Relaxed crystal structures

ZrGe (Pnma), relaxed in r2SCAN:
{"group": "Pnma", "cell": {"a": 7.103, "b": 3.916, "c": 5.408}, "sites": [["Zr", "4c", 0.1773, 0.25, 0.1314], ["Ge", "4c", 0.0476, 0.25, 0.6531]]}
